Relaxed structures from a DFT study of randomly placed interstitial O atoms in NbSi2 (P6222); 12.2 per 100 lattice sites

They can include metastable forms, forms that only their symmetry keeps from distorting, and reference structures, such as a clean host or a free molecule. Many lattices were held, and may come from another functional. Learned potentials proposed many of the starting structures, and made any amorphous part.

A periodic cell (63 Nb, 23 O and 126 Si atoms), relaxed in PBEsol with the lattice free:
212
Lattice="-12.2826 4.2643 -0.0322 2.4288 4.2853 -13.527 -7.3528 -12.6941 -6.7239" pbc="T T T"
Si -13.49 -4.739 -19.218
Si -16.003 -3.475 -19.181
Nb -6.185 -6.306 -19.13
Nb -11.124 -6.046 -19.046
Si -8.487 -5.109 -18.856
Si -7.174 -2.944 -17.077
Si -4.835 -6.914 -16.972
Si -2.467 -2.851 -17.016
Si -5.067 -1.327 -16.985
Si -12.422 -5.444 -16.91
Nb -9.985 -4.244 -16.946
Nb -4.913 -4.21 -16.853
Nb -14.776 -4.118 -16.892
Nb -12.375 0.108 -16.89
Nb -7.423 0.092 -16.879
Si -12.357 -2.822 -16.847
Si -14.651 -1.307 -16.825
Nb -7.415 -8.4 -16.742
Si -9.854 -7.098 -16.735
Si -7.282 -5.6 -16.712
Si -9.621 -1.494 -16.749
O -7.894 -2.984 -15.533
Si -5.887 -7.737 -14.863
Si -3.767 -1.106 -14.92
Si -10.976 0.962 -14.938
Si -3.46 -3.646 -14.828
Si -11.149 -7.271 -14.739
Nb -15.926 -2.158 -14.72
Si -1.156 0.726 -14.694
Nb -13.505 2.165 -14.749
Nb -13.575 -6.252 -14.647
Nb -8.663 -6.206 -14.571
Si -6.08 -4.981 -14.587
Si -16.043 -4.847 -14.623
Si -11.253 -4.741 -14.63
Si -13.518 -3.476 -14.621
Nb -11.13 -2.025 -14.626
Nb -6.232 -1.996 -14.598
Si -13.597 -0.623 -14.632
Si -8.633 -0.548 -14.578
Si -6.268 0.675 -14.621
Nb -3.943 1.884 -14.611
Nb -8.643 2.17 -14.635
Si -6.237 3.528 -14.633
Si -11.16 3.632 -14.646
Nb -10.981 6.361 -14.643
Si -8.44 -9.127 -14.545
Si -8.994 -3.609 -14.402
O -3.535 3.791 -13.963
O -3.631 0.008 -13.564
O -11.18 0.036 -13.501
O -8.614 4.216 -13.417
O -6.17 -8.011 -13.211
O -3.813 -3.766 -13.165
Nb -8.557 6.531 -12.723
Si -1.147 -0.607 -12.484
Si -13.467 0.759 -12.492
Si 1.475 3.623 -12.54
Si -5.798 4.829 -12.521
Si -0.868 4.752 -12.461
Si -8.681 -7.678 -12.391
Si -13.566 -7.637 -12.385
Nb -15.978 -6.254 -12.366
Si -13.501 -4.825 -12.379
Si -15.845 -3.547 -12.437
Si -11.185 -3.473 -12.363
Si -6.368 -3.483 -12.418
Nb -13.56 -2.051 -12.379
Nb -11.129 2.078 -12.437
Si -11.129 4.878 -12.351
Nb -6.246 -6.163 -12.259
Nb -11.07 -6.129 -12.329
Si -3.745 -5.239 -12.294
Si -8.573 -4.849 -12.295
Nb -8.684 -2.044 -12.33
Nb -3.719 -1.879 -12.322
Si -6.174 -0.681 -12.317
Si -8.583 0.671 -12.345
Nb -6.189 2.063 -12.331
Nb -1.139 2.063 -12.343
O -2.534 5.007 -12.274
Si -6.104 -9.38 -12.218
Si -10.834 -8.934 -12.21
Si -3.41 3.479 -12.243
Si -11.019 -0.929 -12.096
Si -3.752 1 -12.128
Si -8.716 3.172 -12.095
O -7.164 5.424 -11.691
O 1.595 3.291 -10.873
Si -2.493 -3.065 -10.407
Si -12.638 2.682 -10.423
Nb -12.237 -8.251 -10.21
Si -4.865 -7.104 -10.239
Si -9.78 -7.013 -10.222
Si -12.385 -5.474 -10.204
Nb -5.11 -4.307 -10.22
Si -7.475 -2.887 -10.172
Si -9.83 1.285 -10.15
Si -7.082 -11.033 -10.148
Nb -7.394 -8.398 -10.136
Si -14.771 -7.05 -10.145
Si -7.491 -5.518 -10.096
Si -17.098 -5.419 -10.082
Nb -9.935 -4.191 -10.123
Nb -14.75 -4.1 -10.123
Si -12.307 -2.795 -10.138
Si -14.747 -1.262 -10.098
Si -4.998 -1.315 -10.095
Nb -12.294 -0.002 -10.137
Nb -7.403 0.026 -10.089
Nb -2.458 0.04 -10.142
Si -5.009 1.313 -10.051
Si -0.047 1.386 -10.083
Si -7.341 2.883 -10.082
Si -2.376 2.937 -10.07
Nb -9.893 4.181 -10.051
Nb -4.886 4.183 -10.128
Si -9.839 -9.652 -10.049
Si -9.759 -1.333 -10.027
Si -7.374 5.383 -10
Si -9.454 6.799 -10.006
O -11.612 3.1 -9.093
O -2.661 -2.908 -8.707
Si -11.035 -7.247 -8.162
Si -4.197 -3.246 -8.156
Si -6.105 -7.416 -8.137
Nb -13.614 -6.246 -7.971
Si -11.321 -4.755 -7.975
Nb -6.403 -2.215 -7.971
Nb -3.66 2.071 -8.025
Si -8.569 -9.16 -7.925
Si -16.001 -7.632 -7.89
Nb -8.627 -6.33 -7.898
Nb -3.688 -6.327 -7.913
Si -6.349 -4.869 -7.89
Si -15.971 -4.824 -7.896
Si -8.671 -3.573 -7.863
Si -13.458 -3.401 -7.939
Nb -11.063 -2.022 -7.906
Si -13.35 -0.676 -7.859
Si -10.948 0.68 -7.885
Si -1.165 0.756 -7.885
Si -6.142 1.025 -7.876
Nb -8.578 2.14 -7.865
Si -6.24 3.687 -7.869
Nb -11.03 6.264 -7.862
Nb -6.079 -10.459 -7.813
Nb -11.013 -10.427 -7.834
Si -8.676 -0.675 -7.85
Nb -13.266 2.217 -7.827
Si -8.565 4.958 -7.815
Si -13.234 -8.842 -7.696
Si -3.349 -0.543 -7.665
Si -10.858 3.714 -7.652
O -3.663 3.967 -7.169
O -5.836 -0.469 -7.011
O -3.577 -4.229 -6.916
O -11.169 -8.398 -6.823
O -6.197 -8.418 -6.736
O -11.314 -4.714 -6.219
Si -13.825 -4.733 -5.877
Si -8.573 -7.837 -5.707
Si -8.556 -4.915 -5.652
Si -15.991 -3.485 -5.669
Nb -3.469 -2.345 -5.737
Nb -13.564 -2.047 -5.654
Si -10.97 -0.564 -5.652
Si -13.431 0.719 -5.66
Si -8.675 0.691 -5.657
Si -8.602 3.657 -5.703
Si -13.673 -7.631 -5.562
Nb -16.025 -6.268 -5.632
Nb -6.215 -6.343 -5.646
Si -6.3 -3.558 -5.614
Nb -8.65 -2.134 -5.608
Si -1.153 -0.624 -5.623
Si -3.689 1.269 -5.645
Nb -11.056 2.158 -5.645
Nb -1.192 2.23 -5.646
Nb -6.182 2.368 -5.566
Si -11.166 4.957 -5.562
Nb -10.943 -6.627 -5.541
Si -11.047 -3.176 -5.522
Si -3.68 -5.154 -5.432
Si -6.101 -0.164 -5.373
Si -6.079 -9.406 -5.338
O -4.632 -0.937 -4.753
O -13.093 -5.082 -4.386
Nb -2.77 0.005 -3.713
Si -7.578 3.003 -3.588
Si -12.209 -2.697 -3.451
Si -9.766 1.433 -3.478
Nb -4.947 -4.284 -3.389
Si -7.524 -2.986 -3.352
Si -2.391 -2.943 -3.403
Si -5.367 -1.695 -3.353
Si -14.686 -1.298 -3.353
Si -9.868 -1.317 -3.366
Nb -12.276 -0.005 -3.396
Nb -7.518 -0.021 -3.371
Si -4.887 1.665 -3.378
Si -12.192 2.703 -3.38
Nb -9.834 4.337 -3.416
O -1.031 0.737 -2.832
O -4.197 -0.909 -2.379
O -6.924 2.973 -2.013
Si -10.953 0.839 -1.373
Si -6.186 1.008 -1.296
Si -11.138 3.728 -1.263
Si -1.173 0.705 -1.124
Nb -8.684 2.112 -1.136
Si -3.257 -0.688 -0.996

A periodic cell (63 Nb, 23 O and 126 Si atoms), relaxed in PBEsol with the lattice free:
212
Lattice="-2.4076 4.2824 13.5015 12.2722 -4.2589 6.7864 7.3561 12.8124 0.0358" pbc="T T T"
Si 1.124 0.676 1.087
Si 3.616 4.919 1.133
Si 6.025 9.181 1.108
Nb 6.013 6.376 1.184
Si 2.306 2.885 3.106
Nb 2.424 0.009 3.349
Si -0.001 1.338 3.334
Nb 4.937 4.286 3.347
Si 2.526 5.617 3.343
Nb 7.226 8.476 3.283
Si 7.248 11.381 3.324
Nb 7.351 0 3.444
Si 7.252 2.71 3.36
Nb 12.234 8.625 3.434
Si 4.931 9.874 3.393
Si 10.066 10.294 3.432
Si 4.922 -1.251 3.451
Si 4.822 1.378 3.496
Si 7.123 5.843 3.525
Si 10.117 6.913 3.481
Si 4.878 7.216 3.467
Nb 9.822 4.094 3.639
O 8.854 9.393 4.144
O 3.096 3.015 4.627
Si 8.35 12.135 5.403
Nb 1.167 2.248 5.47
Si 8.351 3.468 5.532
Si 1.318 5.137 5.529
Si 15.647 7.955 5.515
Si 10.955 -0.608 5.598
Si 6.228 4.856 5.611
Nb 3.739 6.367 5.62
Nb 8.57 6.476 5.614
Si 3.74 9.25 5.635
Nb 6.074 10.699 5.623
Si 6.219 13.515 5.599
Nb 8.549 -2.092 5.678
Si 6.114 -0.687 5.695
Si 3.714 0.578 5.683
Si 8.632 0.679 5.677
Nb 6.122 2.066 5.681
Nb 11.041 2.1 5.695
Si 13.397 3.539 5.706
Nb 13.377 6.408 5.71
Si 6.113 7.923 5.675
Si 10.973 7.861 5.702
Si 11.059 4.862 5.774
Si 15.658 5.424 5.816
Si 8.887 9.15 5.84
Nb 11.247 10.645 5.793
Si 3.866 3.752 5.935
Si 13.456 9.124 5.859
O 18.243 8.14 6.326
O 15.969 3.908 6.421
O 8.6 12.407 7.056
O 8.714 3.851 7.162
Si 0.995 3.838 7.535
Si 11.002 0.625 7.746
Si 3.368 8.006 7.727
Si 16.102 9.088 7.688
Si 13.477 -0.611 7.812
Nb 6.212 6.227 7.761
Si 5.926 12.247 7.788
Nb 6.216 14.947 7.798
Si 6.087 0.585 7.862
Nb 8.368 1.97 7.895
Nb 3.73 2.087 7.91
Nb 13.542 2.087 7.899
Si 6.055 3.505 7.877
Nb 1.26 6.437 7.888
Nb 11.194 6.375 7.872
Si 8.145 7.991 7.856
Nb 3.67 10.723 7.895
Si 11.17 12.084 7.935
Si 8.644 13.866 7.941
Nb 11.113 -1.99 7.974
Si 8.715 -0.677 7.95
Si 11.255 3.631 7.973
Si 13.459 4.902 7.976
Si 3.669 5.087 7.962
Si 8.806 5.33 7.986
Nb 15.954 6.509 8.049
Si 13.563 7.771 8.031
Si 18.473 7.844 8.029
Si 11.166 9.271 7.994
Si 6.169 9.69 8.029
Nb 8.736 10.565 7.999
Nb 13.514 10.688 7.973
Si 16.05 3.426 8.07
O 4.749 7.479 8.564
O 9.431 7.218 8.737
O 1.862 3.001 8.775
O 15.419 9.669 9.132
O 10.734 1.114 9.395
Si 7.34 5.284 9.876
Si 7.256 11.549 9.929
Si 4.945 1.296 10.001
Nb 7.397 0.059 10.136
Si 12.049 2.604 10.079
Si 7.191 2.857 10.074
Nb 4.875 4.21 10.099
Nb 0.056 4.353 10.149
Nb 14.851 4.366 10.113
Nb 9.817 12.709 10.051
Si 7.461 14.077 10.126
Si 9.838 -1.46 10.207
Nb 12.372 -0.064 10.187
Si 2.52 5.657 10.154
Si 12.233 5.817 10.24
Nb 2.43 8.601 10.224
Nb 17.178 8.576 10.193
Si 4.861 9.939 10.192
Si 9.919 9.863 10.179
Si 12.255 11.509 10.17
Nb 4.923 12.861 10.173
Nb 9.943 4.331 10.268
Si 14.727 7.114 10.26
Si 5.069 7.461 10.26
Nb 12.321 8.55 10.255
Nb 7.366 8.849 10.266
Si 5.314 15.509 10.283
Si 9.46 1.747 10.362
Si 2.582 3.078 10.366
Si 9.905 7.267 10.414
Si 14.462 10.139 10.455
O 13.242 3.398 11.003
O 7.186 5.77 11.507
O 4.647 1.287 11.703
Si 8.537 11.717 11.961
Si 10.995 -0.623 12.341
Nb 3.727 6.6 12.264
Nb 6.188 10.809 12.301
Si 13.58 11.958 12.336
Si 8.674 0.716 12.356
Si -1.083 3.623 12.377
Si 1.239 5.05 12.394
Si 6.26 7.701 12.419
Si 1.189 7.851 12.418
Si 15.909 7.88 12.402
Si 3.634 9.275 12.449
Nb 11.173 10.66 12.383
Si 3.828 12.003 12.417
Si 6.236 13.481 12.406
Nb 8.587 15.071 12.389
Nb 6.35 2.256 12.488
Si 3.822 3.19 12.454
Si 8.687 3.646 12.453
Si 5.965 4.941 12.45
Si 11.158 4.989 12.47
Nb 13.532 6.453 12.507
Si 11.112 7.88 12.544
Si 13.605 9.151 12.531
Si 8.81 9.27 12.491
Nb 15.99 10.682 12.483
Si 10.692 13.306 12.542
Nb 10.997 2.151 12.566
Nb 8.762 6.592 12.616
Si 13.389 3.788 12.656
O 3.85 4.728 13.222
O 8.859 13.019 13.242
O 6.03 8.98 13.571
Si 6.3 0.53 14.345
Nb 8.733 11.203 14.432
Si 8.789 -0.53 14.451
Nb 8.653 2.188 14.58
Si 1.367 3.671 14.599
Nb 1.295 6.417 14.648
Si 11.314 9.145 14.635
Nb 13.461 10.707 14.642
Nb 6.143 15.007 14.572
Si 10.967 0.653 14.702
Si 11.144 3.636 14.698
Si 6.287 3.692 14.682
Si 8.562 4.932 14.698
Nb 11.092 6.395 14.75
Si 3.671 7.714 14.666
Si 15.865 9.223 14.69
Si 6.27 12.225 14.665
Si 11.22 12.18 14.664
Nb 3.719 2.097 14.808
Si 13.443 5.111 14.819
Nb 6.194 6.357 14.752
Si 13.663 7.869 14.797
Si 7.029 9.53 14.797
Si 3.579 4.979 14.9
Si 8.466 13.76 14.882
Si 8.582 7.512 14.966
O 9.811 9.656 15.316
O 5.598 1.222 15.798
O 5.81 9.364 15.94
O 16.151 11.811 16.147
Si 10.126 1.635 16.784
Si 15.006 10.293 16.788
Nb 14.465 12.949 16.845
Si 7.377 2.96 16.887
Si 12.381 2.952 16.938
Nb 9.856 4.267 16.92
Nb 12.256 8.434 16.936
Si 12.118 11.374 16.883
Si 7.4 5.579 16.973
Si 12.258 5.611 16.965
Si 9.88 7.116 17.01
Si 14.778 7.051 16.981
Si 9.809 9.634 17.076
Si 11.987 14.345 17.261
O 8.951 0.698 17.674
O 14.005 9.367 17.861
Nb 13.51 6.268 19.111
Si 8.513 1.178 19.223
Nb 11.175 2.167 19.183
Si 11.142 4.951 19.163
Nb 16.188 10.485 19.213

A periodic cell (63 Nb, 23 O and 126 Si atoms), relaxed in PBEsol with the lattice free:
212
Lattice="-4.8973 -0.0538 13.5275 12.2419 -4.2328 6.7804 7.3839 12.7517 -0.0376" pbc="T T T"
Si 7.048 9.383 1.121
Si 3.726 5.054 1.17
Nb 6.114 6.312 1.189
Nb 3.861 2.236 1.256
Si 1.728 1.091 1.413
Si 1.693 3.821 1.451
O 5.789 9.279 2.236
Si 7.471 11.437 3.283
Si 4.845 -1.302 3.419
Si 4.936 1.31 3.407
Si 7.308 2.925 3.387
Nb 4.915 4.283 3.443
Nb 9.774 4.286 3.418
Si 7.332 5.549 3.41
Si 4.88 7.013 3.422
Si 4.81 10.064 3.384
Nb 2.473 -0.013 3.461
Si 0.006 1.249 3.495
Si 2.574 2.877 3.549
Si 2.488 5.659 3.462
Si 9.788 7.121 3.453
Nb 7.36 8.334 3.505
Si 9.731 9.698 3.456
Nb 12.135 8.416 3.584
O 8.975 0.766 3.969
O 14.055 9.495 4.337
Si 3.745 9.328 5.396
Si 3.685 1.097 5.527
Nb 11.007 10.451 5.541
Si 1.1 -0.731 5.616
Si 6.294 -0.641 5.615
Si 10.839 -0.642 5.646
Si 8.499 3.554 5.646
Nb 8.53 6.311 5.635
Si 6.067 7.757 5.642
Si 15.885 7.79 5.613
Si 8.622 9.16 5.609
Nb 6.144 10.586 5.569
Nb 8.513 -2.171 5.663
Si -1.14 0.611 5.721
Si 8.664 0.742 5.662
Nb 1.23 2.121 5.657
Nb 6.144 2.14 5.652
Si 3.692 3.673 5.714
Si 1.328 4.901 5.682
Si 6.202 4.911 5.65
Si 10.943 4.945 5.736
Nb 13.437 6.326 5.708
Nb 3.681 6.358 5.67
Si 10.869 7.754 5.744
Si 13.755 3.673 5.766
Si 13.336 9.016 5.831
Nb 10.998 2.113 5.865
O 3.672 -0.37 6.386
O 13.349 -0.594 6.65
O 3.598 8.451 6.857
Si 8.244 7.869 7.627
Nb 10.582 -2.176 7.734
Si 8.377 -0.539 7.651
Si 1.553 0.529 7.803
Si 6.1 0.647 7.783
Nb 15.835 6.39 7.844
Si 18.237 7.766 7.807
Si 15.802 9.048 7.821
Si 6.102 9.179 7.841
Nb 3.695 10.536 7.798
Nb 8.566 10.533 7.796
Si 6.085 11.947 7.806
Nb 6.137 -2.163 7.865
Nb -1.247 2.125 7.885
Nb 8.618 2.135 7.919
Si 15.903 3.531 7.894
Si 1.312 3.559 7.908
Si 6.205 3.578 7.879
Si 3.644 4.858 7.926
Si 8.536 4.884 7.899
Si 13.382 4.883 7.864
Nb 1.236 6.274 7.925
Nb 6.101 6.324 7.905
Nb 10.99 6.348 7.94
Si 13.552 7.747 7.948
Si 11.074 9.259 7.864
Si 4.005 -0.715 8.032
Si 11.053 0.656 7.982
Nb 3.732 2.208 7.961
Nb 13.524 2.227 7.998
Si 11.131 3.616 7.959
Si 3.664 7.363 8.163
O 12.479 -2.431 8.574
O 0.366 1.096 8.895
O 9.222 7.418 8.936
O 9.116 -1.169 9.094
Si 5.224 1.515 9.93
Si 12.52 5.806 9.912
Si 7.119 11.146 9.928
Si 7.434 -2.879 10.069
Nb -2.524 -0.096 10.083
Nb 2.829 -0.028 10.108
Nb 7.425 -0.015 10.083
Si 9.87 1.422 10.142
Si 7.392 2.918 10.058
Nb 14.733 4.268 10.104
Nb 0.105 4.358 10.124
Si 7.365 5.566 10.146
Si 14.759 7.167 10.141
Nb 2.463 8.426 10.127
Nb 7.368 8.468 10.077
Nb 12.315 8.521 10.129
Nb 17.191 8.453 10.139
Si 4.861 9.704 10.096
Si 9.947 9.922 10.058
Si 5.025 -1.494 10.181
Si 12.256 2.803 10.196
Si 2.444 2.905 10.155
Nb 4.955 4.241 10.17
Nb 9.805 4.229 10.175
Si 2.512 5.554 10.175
Si 4.965 7.135 10.205
Nb 12.289 0.071 10.264
Si 10.172 -1.534 10.422
Si -0.281 1.676 10.356
Si 10.081 7.059 10.369
O 0.947 -0.599 10.667
O 4.33 0.989 11.344
O 11.638 5.304 11.3
O -2.196 2.978 11.635
Si 3.487 11.934 11.989
Si 6.231 -1.147 12.221
Si 8.458 3.45 12.213
Si 1.29 7.452 12.211
Si 13.773 9.007 12.165
Si 8.723 9.271 12.172
Nb 6.08 10.695 12.247
Si 8.709 0.703 12.322
Nb 6.173 2.184 12.258
Nb 13.511 6.224 12.291
Si 6.213 7.438 12.273
Si 3.668 9.293 12.322
Nb 8.647 -2.18 12.397
Nb 3.679 -2.148 12.405
Si 1.056 -0.566 12.424
Si -1.15 0.632 12.427
Nb 11.081 2.055 12.423
Si 13.483 3.433 12.37
Si 3.638 3.561 12.394
Si 1.396 4.897 12.414
Si 6.222 4.852 12.445
Nb 3.732 6.357 12.428
Nb 8.603 6.477 12.36
Si 15.937 7.801 12.416
Si 11.033 -0.623 12.548
Nb 1.213 2.206 12.461
Si 11.078 7.891 12.461
Si -0.937 3.686 12.574
Si 3.302 0.554 12.668
Si 10.78 4.707 12.659
O 6.055 0.297 13.11
O 5.994 8.805 13.256
O 1.178 8.619 13.48
O -3.811 0.299 13.558
O 8.67 3.915 13.848
O 13.561 8.877 13.848
Nb 3.737 11.107 14.344
Si 8.814 8.027 14.4
Si 8.568 -0.67 14.541
Nb 8.626 10.719 14.521
Si 8.664 -3.53 14.635
Nb 3.651 2.168 14.649
Si 6.009 3.47 14.561
Si 13.345 4.759 14.572
Nb 11.111 6.284 14.614
Si 13.465 7.376 14.634
Si 11.023 9.175 14.63
Si 3.763 -0.71 14.688
Si -1.073 -0.642 14.667
Si 1.163 0.713 14.655
Si 10.949 0.656 14.722
Nb 8.611 2.015 14.727
Si 11.136 3.417 14.729
Si 1.321 3.593 14.707
Si 3.625 4.831 14.668
Nb 6.082 6.181 14.748
Si 5.918 0.627 14.794
Si 8.58 5.305 14.836
Si 6.529 9.18 14.815
Nb 6.032 -2.057 14.858
Si 3.658 7.342 14.867
O 4.948 9.671 15.247
O 8.912 7.676 16.095
Si 7.382 3.166 16.638
Si 10.093 10.153 16.638
Si 9.671 -1.287 16.72
Si 14.652 7.037 16.719
Si 7.301 -3.067 16.798
Nb 7.293 -0.143 16.84
Nb 2.306 -0.024 16.77
Si 5.273 1.71 16.821
Si 12.242 2.869 16.902
Nb 9.915 4.267 16.89
Si 12.312 5.458 16.86
Nb 12.252 8.378 16.864
Si 9.767 1.282 16.981
Si 5.021 -1.659 17.102
Si 7.255 5.558 17.063
Si 10.07 6.85 17.051
O 7.727 2.802 18.292
Nb 8.374 -2.349 18.956
Nb 13.474 6.362 19.036
Si 6.032 -3.685 19.1
Si 11.055 4.952 19.13
Si 8.444 0.817 19.202
Nb 11.065 2.097 19.166
